Relaxed point defects in Hf3Sn7O20 (Cmmm)

Each is one defect in a periodic cell, named by the atoms that it adds and removes. Nearby atoms may have rearranged, and its site needn't be the most stable one. Unless it was free, the lattice is the bulk crystal's, which may come from another functional.

One interstitial Hf atom (Hf13O80Sn28, charge +4), loosely relaxed in r2SCAN:
121
Lattice="6.7741 -6.7604 0 -6.7741 -6.7604 0 0 0 -16.0465" pbc="T T T"
O 0.02 -8.873 -15.962
O 3.364 -8.013 -15.962
O -3.517 -5.4 -16.008
O 0.125 -4.726 -16.011
O -1.367 -6.712 -14.552
O -2.132 -10.27 -14.464
Hf -0.165 -10.343 -14.54
Hf -3.458 -6.801 -14.506
O 5.516 -6.618 -14.462
Hf 3.549 -6.544 -14.539
O -2.026 -3.417 -14.548
Hf 0.064 -3.33 -14.504
O -5.474 -6.781 -14.409
O 2.082 -3.344 -14.409
O 2.053 -9.94 -14.217
O 1.329 -6.948 -14.22
O 0.024 -11.465 -12.806
Sn -3.403 -10.102 -12.811
O -0.262 -8.838 -12.839
Hf 1.692 -8.439 -12.836
O -3.32 -8.065 -12.827
O 3.644 -8.044 -12.839
Sn -0.419 -6.55 -12.832
O -3.272 -5.529 -12.819
O 3.359 -5.421 -12.806
O -0.117 -4.606 -12.821
Sn -2.983 -3.583 -12.833
O -0.067 -2.065 -12.827
Sn 0.012 -0.028 -12.811
O 2.084 -9.944 -11.407
O 1.299 -6.945 -11.406
Sn -0.137 -10.289 -11.155
O -2.137 -10.22 -11.193
O -5.466 -6.793 -11.226
Sn -3.448 -6.801 -11.172
O 5.521 -6.667 -11.194
Sn 3.521 -6.599 -11.155
Sn 0.055 -3.331 -11.175
O 2.075 -3.334 -11.226
O -1.379 -6.737 -11.125
O -2.014 -3.391 -11.129
O 0.004 -8.865 -9.68
O 3.38 -8.024 -9.68
O -3.477 -5.403 -9.655
O 0.085 -4.726 -9.656
O 0.075 -11.484 -9.574
Sn 3.36 -10.096 -9.601
O -3.396 -8.058 -9.59
Sn -6.732 -6.787 -9.567
Sn 0.024 -6.793 -9.601
O 3.307 -5.404 -9.575
Sn 3.341 -3.343 -9.566
O 0.004 -2.072 -9.594
O -2.072 -10.137 -8.031
Sn -0.006 -10.122 -7.995
O 2.063 -10.076 -8.031
O -5.444 -6.77 -7.994
O 1.318 -6.81 -8.03
Sn 3.386 -6.764 -7.995
Sn -3.379 -6.716 -8.002
O -1.312 -6.744 -8.044
O 5.453 -6.749 -8.033
O -2.081 -3.383 -8.043
Sn -0.015 -3.41 -8.004
O 2.05 -3.356 -7.996
O 0.01 -11.456 -6.431
Sn -3.387 -10.117 -6.413
Sn 3.392 -10.12 -6.418
O -0.02 -8.82 -6.419
O -3.367 -8.054 -6.427
O 3.399 -8.062 -6.418
Sn -0.012 -6.761 -6.418
Sn 6.765 -6.766 -6.413
O -3.393 -5.419 -6.421
O 3.371 -5.427 -6.432
O -0.002 -4.702 -6.419
O -0.028 -2.069 -6.43
Sn 0 -10.155 -4.837
O -2.065 -10.148 -4.822
O 2.061 -10.126 -4.827
O -5.458 -6.767 -4.817
Sn -3.396 -6.752 -4.833
O 1.318 -6.756 -4.827
O -1.333 -6.744 -4.825
Sn 3.379 -6.727 -4.837
O 5.444 -6.735 -4.822
O -2.062 -3.377 -4.825
Sn 0 -3.367 -4.833
O 2.063 -3.355 -4.816
Sn 3.39 -10.12 -3.257
Sn -0.01 -6.759 -3.257
O -0.001 -11.455 -3.199
Sn -3.38 -10.118 -3.246
O -0.033 -8.809 -3.24
O -3.352 -8.053 -3.199
O 3.414 -8.072 -3.24
Sn 6.759 -6.762 -3.247
O -3.37 -5.41 -3.217
O 3.382 -5.426 -3.199
O -0.024 -4.71 -3.217
O -0.041 -2.067 -3.199
Hf -0.012 -10.095 -1.672
O -5.434 -6.774 -1.657
Hf 3.394 -6.788 -1.672
Hf -3.37 -6.706 -1.652
Hf -0.023 -3.416 -1.652
O 2.041 -3.35 -1.656
O -2.074 -10.119 -1.587
O 2.06 -10.059 -1.64
O -1.292 -6.753 -1.557
O 1.322 -6.826 -1.642
O 5.456 -6.765 -1.586
O -2.101 -3.372 -1.558
O 0.082 -11.482 -0.072
Hf 3.325 -10.089 -0.054
Hf -6.702 -6.793 -0.088
Hf 0.06 -6.797 -0.054
O 3.299 -5.404 -0.071
Hf 3.31 -3.333 -0.088
O -3.411 -8.056 -0.025
O 0.016 -2.07 -0.022

One interstitial Hf atom (Hf13O80Sn28, charge +3, atomic moments summing to 0.9 μB), loosely relaxed in r2SCAN:
121
Lattice="6.7741 -6.7604 0 -6.7741 -6.7604 0 0 0 -16.0465" pbc="T T T"
O 0.011 -8.872 -15.976
O 3.371 -8.014 -15.976
O -3.522 -5.4 -16.013
O 0.13 -4.725 -16.015
O -1.369 -6.708 -14.573
O -2.024 -3.421 -14.57
O -2.133 -10.267 -14.479
Hf -0.164 -10.341 -14.543
Hf -3.456 -6.8 -14.505
O 5.515 -6.622 -14.479
Hf 3.547 -6.545 -14.544
Hf 0.063 -3.329 -14.505
O -5.473 -6.788 -14.421
O 2.08 -3.339 -14.422
O 1.344 -6.956 -14.251
O 2.039 -9.932 -14.249
O -0.263 -8.846 -12.862
O 3.644 -8.041 -12.862
O 0.022 -11.474 -12.823
Sn -3.401 -10.1 -12.816
Hf 1.69 -8.442 -12.839
O -3.32 -8.066 -12.838
Sn -0.427 -6.551 -12.835
O -3.271 -5.529 -12.83
O 3.361 -5.415 -12.823
O -0.118 -4.602 -12.831
Sn -2.971 -3.58 -12.835
O -0.071 -2.063 -12.838
Sn 0.009 -0.029 -12.815
O 2.082 -9.944 -11.422
O 1.3 -6.945 -11.42
Sn -0.134 -10.297 -11.156
O -2.136 -10.22 -11.198
O -5.466 -6.796 -11.233
Sn -3.45 -6.801 -11.172
O 5.519 -6.667 -11.198
Sn 3.517 -6.593 -11.156
Sn 0.057 -3.329 -11.173
O 2.074 -3.332 -11.233
O -1.387 -6.739 -11.122
O -2.006 -3.39 -11.124
O 0.005 -8.865 -9.676
O 3.377 -8.024 -9.676
O -3.482 -5.403 -9.652
O 0.09 -4.726 -9.652
O 0.074 -11.49 -9.569
Sn 3.359 -10.096 -9.595
O -3.4 -8.06 -9.587
Sn -6.733 -6.787 -9.565
Sn 0.025 -6.794 -9.596
O 3.308 -5.399 -9.57
Sn 3.342 -3.342 -9.565
O 0.007 -2.069 -9.589
O -2.07 -10.135 -8.024
Sn -0.006 -10.12 -7.992
O 2.061 -10.078 -8.018
O -5.442 -6.771 -7.987
O 1.32 -6.808 -8.016
Sn 3.386 -6.764 -7.992
O 5.451 -6.751 -8.026
Sn -3.38 -6.715 -7.999
O -1.315 -6.741 -8.033
O -2.078 -3.385 -8.032
Sn -0.014 -3.411 -8.001
O 2.049 -3.355 -7.988
O 0.008 -11.458 -6.422
Sn -3.386 -10.116 -6.412
Sn 3.392 -10.12 -6.413
O -0.02 -8.819 -6.407
O -3.368 -8.055 -6.418
O 3.4 -8.063 -6.407
Sn -0.012 -6.761 -6.413
Sn 6.765 -6.766 -6.412
O -3.393 -5.419 -6.409
O 3.373 -5.425 -6.423
O -0.001 -4.703 -6.408
O -0.026 -2.068 -6.421
Sn 0 -10.155 -4.835
O -2.065 -10.147 -4.813
O 2.061 -10.127 -4.816
O -5.457 -6.768 -4.809
Sn -3.396 -6.752 -4.829
O 1.319 -6.755 -4.816
O -1.334 -6.744 -4.814
Sn 3.38 -6.726 -4.835
O 5.445 -6.736 -4.814
O -2.06 -3.377 -4.814
Sn 0.001 -3.367 -4.83
O 2.063 -3.354 -4.809
Sn 3.391 -10.121 -3.251
Sn -0.01 -6.759 -3.251
O -0.001 -11.457 -3.196
Sn -3.381 -10.117 -3.243
O -0.034 -8.809 -3.235
O -3.352 -8.053 -3.193
O 3.415 -8.072 -3.235
Sn 6.762 -6.763 -3.243
O -3.37 -5.411 -3.211
O 3.383 -5.425 -3.195
O -0.024 -4.709 -3.212
O -0.041 -2.068 -3.192
Hf -0.013 -10.096 -1.67
O -5.431 -6.774 -1.656
Hf 3.395 -6.787 -1.669
O 2.038 -3.349 -1.656
O -2.075 -10.12 -1.588
O 2.058 -10.059 -1.641
O 1.325 -6.826 -1.642
O 5.457 -6.763 -1.588
Hf -3.366 -6.705 -1.647
O -1.29 -6.749 -1.556
O -2.102 -3.375 -1.556
Hf -0.026 -3.418 -1.647
O 0.083 -11.483 -0.078
Hf -6.702 -6.793 -0.087
O 3.299 -5.402 -0.077
Hf 3.309 -3.333 -0.087
Hf 3.316 -10.088 -0.046
O -3.409 -8.057 -0.029
Hf 0.068 -6.798 -0.046
O 0.015 -2.069 -0.028

One interstitial Sn atom (Hf12O80Sn29, charge +4), loosely relaxed in r2SCAN:
121
Lattice="6.7741 -6.7604 0 -6.7741 -6.7604 0 0 0 -16.0465" pbc="T T T"
O 0.045 -8.879 -15.957
O 3.343 -8.021 -15.957
O -3.516 -5.405 -15.996
O 0.129 -4.735 -15.996
Hf -0.148 -10.343 -14.532
O -2.115 -10.243 -14.451
Hf -3.456 -6.813 -14.497
O -1.37 -6.725 -14.543
O 5.503 -6.658 -14.451
Hf 3.536 -6.558 -14.532
O -2.016 -3.416 -14.543
Hf 0.07 -3.327 -14.498
O -5.476 -6.783 -14.405
O 2.09 -3.356 -14.405
O 2.072 -9.969 -14.195
O 1.315 -6.93 -14.195
O 0.01 -11.474 -12.805
Sn -3.4 -10.109 -12.804
O -0.24 -8.836 -12.811
Sn 1.694 -8.45 -12.808
O -3.327 -8.075 -12.817
O 3.628 -8.065 -12.811
Sn -0.396 -6.543 -12.835
O -3.259 -5.544 -12.815
O 3.379 -5.426 -12.805
O -0.127 -4.596 -12.815
Sn -2.99 -3.597 -12.835
O -0.058 -2.065 -12.817
Sn 0.014 -0.031 -12.804
O 2.071 -9.978 -11.411
O 1.317 -6.923 -11.411
O -2.132 -10.218 -11.186
O -5.462 -6.791 -11.218
Sn -3.439 -6.806 -11.168
O 5.52 -6.683 -11.186
Sn 0.054 -3.335 -11.168
O 2.077 -3.349 -11.218
Sn -0.132 -10.301 -11.147
O -1.367 -6.742 -11.128
Sn 3.521 -6.599 -11.147
O -2.019 -3.397 -11.128
O 0.016 -8.871 -9.674
O 3.371 -8.03 -9.674
O 0.087 -4.734 -9.65
O 0.071 -11.492 -9.564
Sn 3.369 -10.099 -9.593
O -3.391 -8.061 -9.584
Sn -6.732 -6.794 -9.56
Sn 0.02 -6.802 -9.593
O -3.473 -5.407 -9.65
O 3.317 -5.408 -9.564
Sn 3.346 -3.346 -9.56
O 0.005 -2.079 -9.585
O -2.065 -10.139 -8.024
Sn 0.001 -10.13 -7.988
O 2.07 -10.087 -8.024
O -5.442 -6.777 -7.988
O -1.311 -6.752 -8.035
O 1.319 -6.813 -8.024
Sn 3.388 -6.771 -7.987
O 5.454 -6.762 -8.025
Sn -3.378 -6.72 -7.995
O -2.074 -3.388 -8.035
Sn -0.007 -3.42 -7.996
O 2.057 -3.363 -7.988
O 0.012 -11.467 -6.424
Sn -3.379 -10.124 -6.406
Sn 3.397 -10.129 -6.41
O -0.011 -8.829 -6.411
O -3.366 -8.061 -6.421
O 3.399 -8.071 -6.411
Sn -0.009 -6.772 -6.41
O -3.387 -5.427 -6.411
O 3.377 -5.434 -6.424
O 0.002 -4.713 -6.411
O -0.019 -2.079 -6.422
Sn -0.006 -0.016 -6.406
O -2.058 -10.15 -4.814
Sn 0.006 -10.165 -4.83
O 2.067 -10.136 -4.82
O -5.456 -6.776 -4.809
Sn -3.394 -6.763 -4.825
O -1.331 -6.759 -4.818
O 1.322 -6.764 -4.82
O 5.446 -6.75 -4.814
Sn 3.382 -6.735 -4.83
O -2.055 -3.38 -4.817
Sn 0.008 -3.377 -4.825
O 2.07 -3.364 -4.809
O 0.001 -11.468 -3.194
Sn -3.373 -10.123 -3.238
Sn 3.397 -10.129 -3.249
O -0.023 -8.82 -3.23
O -3.356 -8.059 -3.188
O 3.412 -8.08 -3.23
Sn -0.009 -6.771 -3.249
O -3.365 -5.418 -3.212
O 3.387 -5.432 -3.194
O -0.021 -4.721 -3.212
O -0.03 -2.08 -3.188
Sn -0.013 -0.016 -3.238
Hf -0.004 -10.111 -1.666
Hf 3.391 -6.789 -1.666
O -2.065 -10.123 -1.581
O 2.066 -10.079 -1.633
O -5.436 -6.773 -1.644
O -1.294 -6.76 -1.551
O 1.322 -6.822 -1.633
O 5.453 -6.777 -1.581
Hf -3.374 -6.707 -1.642
O -2.093 -3.38 -1.551
Hf -0.012 -3.433 -1.642
O 2.05 -3.367 -1.643
O 0.067 -11.49 -0.056
Hf -6.712 -6.802 -0.078
O 3.321 -5.41 -0.056
Hf 3.326 -3.338 -0.078
Hf 3.337 -10.094 -0.047
O -3.408 -8.062 -0.022
Hf 0.052 -6.806 -0.047
O 0.022 -2.077 -0.022

One interstitial Sn atom (Hf12O80Sn29, charge +2), relaxed in r2SCAN:
121
Lattice="6.7741 -6.7604 0 -6.7741 -6.7604 0 0 0 -16.0465" pbc="T T T"
O -0.016 -11.428 -15.993
O -3.393 -5.454 -16.022
O 3.405 -5.472 -15.993
O 0.007 -4.686 -16.022
Hf 0.037 -10.063 -14.496
O -5.459 -6.815 -14.493
Hf -3.416 -6.846 -14.52
O -1.352 -6.846 -14.513
Hf 3.35 -6.838 -14.496
O -2.035 -3.293 -14.512
Hf 0.029 -3.294 -14.52
O 2.073 -3.324 -14.494
O 2.102 -10.111 -14.416
O -2.028 -10.004 -14.422
O 5.415 -6.895 -14.423
O 1.286 -6.789 -14.415
O -0.028 -11.524 -12.987
O 3.414 -5.376 -12.99
Sn -6.721 -6.81 -12.89
Sn -0.152 -6.622 -12.918
O -3.318 -5.515 -12.893
O -0.069 -4.625 -12.893
Sn -3.235 -3.518 -12.917
Sn 3.334 -3.33 -12.89
O -3.414 -8.079 -12.817
O 0.03 -2.062 -12.818
O 0.182 -8.793 -12.653
O 3.207 -8.106 -12.655
O 2.084 -10.396 -11.258
O -1.349 -6.746 -11.252
O 1.303 -6.502 -11.256
O -2.038 -3.395 -11.252
Sn -0.217 -10.576 -11.243
O -2.18 -10.306 -11.242
Sn 1.697 -8.448 -11.23
Sn -3.417 -6.763 -11.237
O -5.454 -6.692 -11.239
O 5.567 -6.604 -11.243
Sn 3.607 -6.319 -11.244
Sn 0.03 -3.376 -11.237
O 2.067 -3.448 -11.239
O 0.157 -8.831 -9.83
O 3.232 -8.071 -9.827
Sn -3.434 -10.076 -9.576
O -3.402 -8.061 -9.64
Sn -0.169 -6.637 -9.559
O -3.317 -5.508 -9.598
O -0.07 -4.631 -9.598
Sn -3.217 -3.5 -9.559
O 0.017 -2.079 -9.639
Sn 0.047 -0.063 -9.576
O -0.017 -11.525 -9.511
O 3.403 -5.374 -9.51
O 2.114 -10.122 -8.065
O 1.273 -6.781 -8.064
Sn 0.042 -10.115 -7.996
O -2.032 -10.046 -8.044
O 5.42 -6.854 -8.044
O -5.463 -6.788 -7.985
Sn -3.419 -6.799 -7.971
O -1.362 -6.815 -7.958
Sn 3.346 -6.789 -7.999
O 2.077 -3.352 -7.984
O -2.024 -3.326 -7.956
Sn 0.033 -3.341 -7.971
O -0.006 -11.452 -6.427
Sn -3.346 -10.149 -6.399
Sn 3.374 -10.144 -6.388
O 0.047 -8.82 -6.41
O -3.396 -8.09 -6.389
O 3.342 -8.081 -6.41
Sn 0.015 -6.757 -6.388
Sn 6.735 -6.752 -6.4
O -3.398 -5.443 -6.42
O 3.395 -5.45 -6.429
O 0.013 -4.697 -6.42
O 0.011 -2.05 -6.389
O -2.048 -10.134 -4.804
Sn 0.01 -10.147 -4.814
O 2.066 -10.141 -4.801
O -5.464 -6.753 -4.818
Sn -3.401 -6.758 -4.815
O -1.332 -6.774 -4.817
O 1.323 -6.759 -4.801
Sn 3.38 -6.754 -4.814
O 5.437 -6.766 -4.804
O -2.053 -3.366 -4.817
Sn 0.016 -3.382 -4.815
O 2.079 -3.387 -4.818
O 0.002 -11.474 -3.224
Sn -3.39 -10.13 -3.228
O 0.004 -8.823 -3.199
O -3.403 -8.076 -3.2
O 3.386 -8.077 -3.199
Sn -0.02 -6.769 -3.233
O -3.381 -5.43 -3.229
O 3.387 -5.426 -3.225
O -0.005 -4.71 -3.228
Sn -3.365 -3.371 -3.233
O 0.017 -2.064 -3.2
Sn 0.006 -0.01 -3.228
O -2.052 -10.175 -1.625
Hf 0.009 -10.167 -1.644
O 2.07 -10.182 -1.634
O -5.47 -6.712 -1.597
Hf -3.4 -6.732 -1.639
O -1.326 -6.739 -1.612
O 1.319 -6.718 -1.633
Hf 3.38 -6.733 -1.643
O 5.441 -6.724 -1.626
O -2.059 -3.401 -1.611
Hf 0.015 -3.407 -1.639
O 2.085 -3.428 -1.598
Hf 3.37 -10.155 -0.06
O -3.389 -8.097 -0.072
O 3.335 -8.084 -0.05
Hf 0.018 -6.745 -0.06
O 0.003 -2.043 -0.072
Hf -3.337 -10.157 -0.036
O 0.053 -8.816 -0.05
Hf 6.725 -6.744 -0.035

One interstitial Sn atom (Hf12O80Sn29, charge +3, atomic moments summing to 0.9 μB), loosely relaxed in r2SCAN:
121
Lattice="6.7741 -6.7604 0 -6.7741 -6.7604 0 0 0 -16.0465" pbc="T T T"
O -0.009 -11.428 -15.989
O -3.393 -5.452 -16.016
O 3.398 -5.472 -15.99
O 0.007 -4.688 -16.016
Hf 0.039 -10.069 -14.502
O -1.35 -6.854 -14.498
O -5.461 -6.811 -14.483
Hf -3.418 -6.843 -14.518
Hf 3.349 -6.832 -14.502
O -2.036 -3.285 -14.498
Hf 0.032 -3.297 -14.518
O 2.075 -3.328 -14.484
O 2.107 -10.098 -14.391
O -2.025 -10.011 -14.41
O 5.413 -6.889 -14.41
O 1.281 -6.803 -14.391
O -0.022 -11.519 -12.967
O 3.409 -5.38 -12.969
Sn -6.72 -6.81 -12.887
Sn -0.155 -6.62 -12.91
O -3.313 -5.515 -12.876
O -0.073 -4.626 -12.876
Sn -3.232 -3.52 -12.91
Sn 3.333 -3.329 -12.887
O -3.413 -8.078 -12.809
O 0.028 -2.062 -12.809
O 0.179 -8.811 -12.623
O 3.209 -8.088 -12.624
Sn -0.222 -10.56 -11.245
O 2.086 -10.392 -11.239
O -2.178 -10.296 -11.236
Sn 1.695 -8.449 -11.221
Sn -3.418 -6.77 -11.234
O -1.341 -6.754 -11.241
O -5.457 -6.691 -11.231
O 5.565 -6.61 -11.236
O 1.302 -6.507 -11.238
Sn 3.612 -6.335 -11.246
O -2.046 -3.386 -11.241
Sn 0.032 -3.369 -11.234
O 2.071 -3.449 -11.231
O 0.16 -8.831 -9.825
O 3.229 -8.07 -9.825
Sn -3.434 -10.081 -9.577
O -3.405 -8.063 -9.637
Sn -0.168 -6.632 -9.559
O -3.312 -5.511 -9.6
O -0.075 -4.629 -9.601
Sn -3.218 -3.508 -9.559
O 0.02 -2.077 -9.637
Sn 0.048 -0.059 -9.577
O -0.017 -11.514 -9.524
O 3.404 -5.386 -9.523
O -2.031 -10.051 -8.054
O 2.116 -10.122 -8.077
O 1.272 -6.779 -8.077
O 5.419 -6.85 -8.055
Sn 0.043 -10.116 -8.001
O -5.466 -6.78 -7.992
Sn -3.42 -6.801 -7.973
O -1.359 -6.821 -7.968
Sn 3.346 -6.785 -8.002
O 2.08 -3.36 -7.992
O -2.027 -3.319 -7.967
Sn 0.034 -3.339 -7.973
O -0.006 -11.451 -6.439
Sn -3.347 -10.148 -6.403
Sn 3.375 -10.143 -6.392
O 0.05 -8.822 -6.425
O -3.398 -8.09 -6.397
O 3.339 -8.079 -6.425
Sn 0.013 -6.758 -6.392
Sn 6.735 -6.752 -6.403
O -3.394 -5.442 -6.43
O 3.394 -5.45 -6.44
O 0.009 -4.698 -6.43
O 0.012 -2.05 -6.397
O -2.047 -10.134 -4.815
Sn 0.011 -10.147 -4.82
O 2.067 -10.141 -4.812
O -5.465 -6.751 -4.827
Sn -3.402 -6.757 -4.819
O -1.331 -6.777 -4.826
O 1.322 -6.76 -4.812
Sn 3.378 -6.753 -4.82
O 5.436 -6.766 -4.815
O -2.054 -3.364 -4.826
Sn 0.017 -3.383 -4.819
O 2.08 -3.389 -4.827
O 0.003 -11.475 -3.233
Sn -3.39 -10.128 -3.233
O 0.004 -8.824 -3.207
O -3.402 -8.074 -3.204
O 3.385 -8.076 -3.207
Sn -0.02 -6.769 -3.237
O -3.379 -5.429 -3.234
O 3.386 -5.426 -3.233
O -0.007 -4.711 -3.234
Sn -3.365 -3.37 -3.237
O 0.017 -2.066 -3.205
Sn 0.004 -0.012 -3.233
Hf 0.01 -10.168 -1.652
Hf 3.378 -6.732 -1.652
O -2.052 -10.177 -1.626
O 2.072 -10.181 -1.634
O -5.472 -6.713 -1.598
Hf -3.402 -6.731 -1.641
O -1.325 -6.741 -1.61
O 1.316 -6.719 -1.634
O 5.44 -6.723 -1.626
O -2.06 -3.399 -1.609
Hf 0.016 -3.409 -1.641
O 2.086 -3.427 -1.599
Hf 3.373 -10.153 -0.062
O -3.389 -8.093 -0.066
Hf 0.016 -6.748 -0.062
O 0.003 -2.047 -0.067
Hf -3.338 -10.152 -0.038
O 0.056 -8.82 -0.048
O 3.332 -8.08 -0.048
Hf 6.726 -6.748 -0.038

O in place of one Hf atom (Hf11O81Sn28, charge -2), loosely relaxed in r2SCAN:
120
Lattice="6.7741 -6.7604 0 -6.7741 -6.7604 0 0 0 -16.0465" pbc="T T T"
O -0.049 -11.377 -16.041
Hf -0.072 -6.748 -16.002
O 0.007 -4.598 -16.029
Hf -0.01 -10.214 -14.479
O 1.295 -6.712 -14.454
O 2.044 -3.308 -14.47
O -2.097 -10.153 -14.414
O 2.069 -10.16 -14.443
Hf -3.496 -6.769 -14.449
Hf 3.427 -6.752 -14.429
O -1.341 -6.725 -14.421
O -2.08 -3.319 -14.429
Hf -0.022 -3.267 -14.42
O -5.386 -6.821 -14.249
O 5.294 -6.746 -14.108
O -0.011 -4.648 -12.867
Sn 0.013 -13.48 -12.846
O 0.017 -11.411 -12.79
Sn 3.358 -10.126 -12.821
O -0.005 -8.788 -12.829
O -3.315 -8.081 -12.794
O 3.255 -8.083 -12.79
Sn 0.003 -6.736 -12.844
O -3.346 -5.411 -12.817
O 3.251 -5.397 -12.803
Sn 3.359 -3.357 -12.822
O -0.005 -2.053 -12.778
O -2.079 -10.15 -11.215
Sn -0.008 -10.098 -11.236
O 2.061 -10.145 -11.196
O -5.447 -6.743 -11.194
Sn -3.385 -6.735 -11.239
O -1.312 -6.716 -11.217
O 1.307 -6.72 -11.209
Sn 3.388 -6.736 -11.236
O 5.449 -6.736 -11.188
O -2.077 -3.357 -11.218
Sn -0.013 -3.369 -11.223
O 2.053 -3.347 -11.202
Sn 0.003 -13.497 -9.632
O -0.001 -11.427 -9.617
Sn -3.384 -10.128 -9.628
Sn 3.387 -10.126 -9.626
O -0.004 -8.81 -9.611
O -3.366 -8.06 -9.623
O 3.379 -8.059 -9.619
Sn -0.001 -6.744 -9.63
O -3.369 -5.434 -9.613
O 3.379 -5.435 -9.608
O -0.004 -4.677 -9.62
O -0.004 -2.053 -9.614
O -2.066 -10.139 -8.024
Sn 0.006 -10.137 -8.023
O 2.077 -10.134 -8.019
Sn -3.375 -6.756 -8.031
O -1.299 -6.758 -8.018
O 1.328 -6.755 -8.027
Sn 3.399 -6.757 -8.025
O 5.468 -6.754 -8.015
O -5.45 -6.75 -8.028
O -2.067 -3.365 -8.026
Sn 0.007 -3.366 -8.037
O 2.08 -3.378 -8.022
O 0.013 -4.697 -6.452
O 0.002 -11.453 -6.424
Sn -3.373 -10.146 -6.428
O 0.019 -8.838 -6.42
O -3.372 -8.08 -6.441
O 3.394 -8.071 -6.423
Sn -6.761 -6.757 -6.426
Sn 0.033 -6.77 -6.428
O 3.409 -5.456 -6.417
O -3.363 -5.448 -6.437
Sn -3.381 -3.381 -6.428
O 0.021 -2.066 -6.441
O -5.42 -6.771 -4.874
O -1.294 -6.778 -4.862
Sn 0.016 -3.394 -4.859
O -2.06 -10.163 -4.841
Sn 0.004 -10.156 -4.804
O 2.074 -10.161 -4.835
Sn -3.357 -6.771 -4.832
O 1.343 -6.755 -4.82
Sn 3.419 -6.767 -4.807
O 5.49 -6.796 -4.803
O -2.054 -3.36 -4.849
O 2.089 -3.416 -4.832
O -3.298 -8.1 -3.258
O -3.3 -5.439 -3.275
O 0.001 -4.739 -3.284
O 0.042 -2.113 -3.273
O -0.045 -11.489 -3.225
Sn -3.363 -10.147 -3.222
O 0.014 -8.84 -3.226
O 3.37 -8.089 -3.222
Sn -6.679 -6.798 -3.221
Sn -0.021 -6.809 -3.23
O 3.467 -5.467 -3.185
Sn -3.378 -3.398 -3.237
O -5.328 -6.753 -1.829
Hf -0.002 -3.469 -1.691
O 2.082 -10.15 -1.637
O -2.069 -10.132 -1.628
O 5.456 -7.177 -1.634
Hf -3.436 -6.756 -1.606
Hf 3.284 -6.795 -1.564
O -1.301 -6.706 -1.633
O 1.295 -6.723 -1.615
O -2.07 -3.416 -1.645
O 2.067 -3.407 -1.627
Hf 0.009 -10.227 -1.545
O 6.088 -7.341 -0.352
O -0.183 -1.995 -0.177
Hf -3.357 -10.137 -0.002
O -0.006 -8.783 -0.007
O -3.343 -8.083 -0.019
O 3.327 -8.089 0.001
O 3.414 -5.453 -0.037
O -3.361 -5.443 -0.003
Hf -3.397 -3.401 -0.002

O in place of one Hf atom (Hf11O81Sn28, charge -4), loosely relaxed in r2SCAN:
120
Lattice="6.7741 -6.7604 0 -6.7741 -6.7604 0 0 0 -16.0465" pbc="T T T"
Hf 0.03 -13.471 -16.014
Hf 3.123 -10.167 -15.985
Hf -3.317 -10.149 -15.96
Hf 0.024 -6.795 -16.01
O 3.396 -5.469 -16.029
O -0.498 -11.427 -15.81
O -2.089 -3.381 -14.465
Hf -0.054 -3.358 -14.454
O -2.184 -10.083 -14.415
O 2.104 -10.069 -14.366
O 5.446 -6.886 -14.424
O -5.443 -6.827 -14.413
Hf -3.376 -6.782 -14.426
Hf 3.397 -6.81 -14.425
O -1.324 -6.725 -14.437
O 1.335 -6.714 -14.416
O 2 -3.37 -14.425
Sn -3.367 -10.144 -12.835
Sn 3.344 -10.141 -12.835
O -3.395 -8.066 -12.784
O 3.393 -8.066 -12.769
Sn -0.004 -6.776 -12.809
Sn 6.762 -6.748 -12.807
O -3.386 -5.454 -12.809
O 3.392 -5.455 -12.813
O -0.029 -4.702 -12.821
O -0.022 -2.059 -12.796
O -0.016 -11.572 -12.693
O -0.016 -8.709 -12.68
Sn -0.009 -10.145 -11.357
O -2.102 -10.145 -11.186
O 2.082 -10.149 -11.183
O -5.442 -6.844 -11.168
O 5.431 -6.84 -11.16
Sn -3.394 -6.749 -11.21
O -1.343 -6.663 -11.165
O 1.332 -6.656 -11.168
Sn 3.383 -6.741 -11.208
O -2.074 -3.387 -11.209
Sn -0.01 -3.39 -11.224
O 2.055 -3.388 -11.209
Sn -0.002 -13.501 -9.621
O -0.005 -11.446 -9.609
Sn -3.392 -10.131 -9.623
Sn 3.378 -10.132 -9.626
O -0.007 -8.83 -9.613
O -3.372 -8.066 -9.589
O 3.363 -8.065 -9.59
Sn -0.004 -6.777 -9.62
O -3.409 -5.44 -9.586
O 3.399 -5.437 -9.583
O -0.005 -4.691 -9.588
O -0.005 -2.069 -9.596
O -2.08 -10.134 -8.005
Sn -0.006 -10.136 -8.042
O 2.07 -10.129 -8.008
O -5.458 -6.766 -8.005
Sn -3.385 -6.754 -8.012
O -1.314 -6.752 -7.997
O 1.314 -6.756 -8.001
Sn 3.386 -6.756 -8.012
O 5.459 -6.76 -8.001
O -2.082 -3.374 -8.009
Sn -0.004 -3.374 -8.018
O 2.075 -3.368 -8.004
Sn 0.007 -13.51 -6.414
O 0.009 -11.442 -6.419
Sn -3.379 -10.128 -6.406
Sn 3.371 -10.128 -6.414
O -0.004 -8.832 -6.413
O -3.379 -8.06 -6.413
O 3.392 -8.058 -6.414
Sn 0.006 -6.767 -6.405
O -3.392 -5.44 -6.418
O 3.38 -5.438 -6.419
O 0.008 -4.693 -6.423
O -0.003 -2.066 -6.419
O -2.076 -10.148 -4.819
Sn 0.005 -10.141 -4.784
O 2.08 -10.118 -4.823
O -5.444 -6.777 -4.833
O 1.325 -6.763 -4.815
Sn -3.377 -6.743 -4.806
O -1.311 -6.743 -4.823
Sn 3.398 -6.737 -4.807
O 5.466 -6.747 -4.835
O -2.067 -3.389 -4.845
Sn 0 -3.388 -4.811
O 2.066 -3.368 -4.826
O 0.014 -11.475 -3.231
O -0.038 -8.83 -3.212
O -3.34 -8.074 -3.246
O 3.442 -8.047 -3.242
Sn -6.762 -6.767 -3.211
Sn 0.003 -6.775 -3.188
O -3.41 -5.433 -3.225
O 3.407 -5.427 -3.231
O -0.014 -4.701 -3.238
Sn -3.342 -3.358 -3.204
Sn 3.364 -3.37 -3.188
O -0.048 -2.065 -3.25
O 2.083 -10.004 -1.731
O -5.427 -6.942 -1.672
O -2.1 -10.136 -1.625
Hf -3.377 -6.772 -1.589
Hf 3.394 -6.756 -1.578
O -1.325 -6.691 -1.625
O 1.35 -6.654 -1.644
O 5.475 -6.726 -1.616
O -2.078 -3.385 -1.596
Hf -0.028 -3.375 -1.567
O 2.04 -3.372 -1.63
Hf -0.025 -10.155 -1.484
O 0.904 -11.585 -0.301
O 0.09 -8.696 -0.25
O -3.387 -8.064 -0.009
O 3.366 -8.073 -0.02
O -3.373 -5.469 -0.005
O 0.005 -4.668 -0.001
O -0.018 -2.04 -0.01
